Relaxed surfaces of PtSiS (Pbca)

Miller indices refer to the conventional cell with roughly a = 5.8 Å, b = 5.7 Å, c = 11.9 Å. A slab's termination, or an adsorbate's site, needn't be the most stable one. Unless it was free, the lattice is the bulk crystal's, which may come from another functional.

A (001) slab (8 Pt, 8 S and 8 Si atoms), relaxed in r2SCAN:
24
Lattice="5.8009 0 0 0 5.8317 0 0 0 24.2397" pbc="T T F"
S 3.536 2.352 7.098
S 5.166 5.268 7.098
Pt 0.025 1.687 7.805
Pt 2.876 4.603 7.805
Si 2.272 1.029 8.288
Si 0.628 3.945 8.288
Si 5.136 1.905 10.008
Si 3.565 4.821 10.008
Pt 2.961 1.177 10.575
Pt 5.741 4.093 10.575
S 0.65 0.597 11.182
S 2.25 3.513 11.182
S 3.551 0.597 13.057
S 5.151 3.513 13.057
Pt 0.06 1.177 13.664
Pt 2.84 4.093 13.664
Si 2.235 1.905 14.232
Si 0.665 4.821 14.232
Si 5.173 1.029 15.952
Si 3.529 3.945 15.952
Pt 2.925 1.687 16.434
Pt 5.776 4.603 16.434
S 0.635 2.352 17.142
S 2.265 5.268 17.142
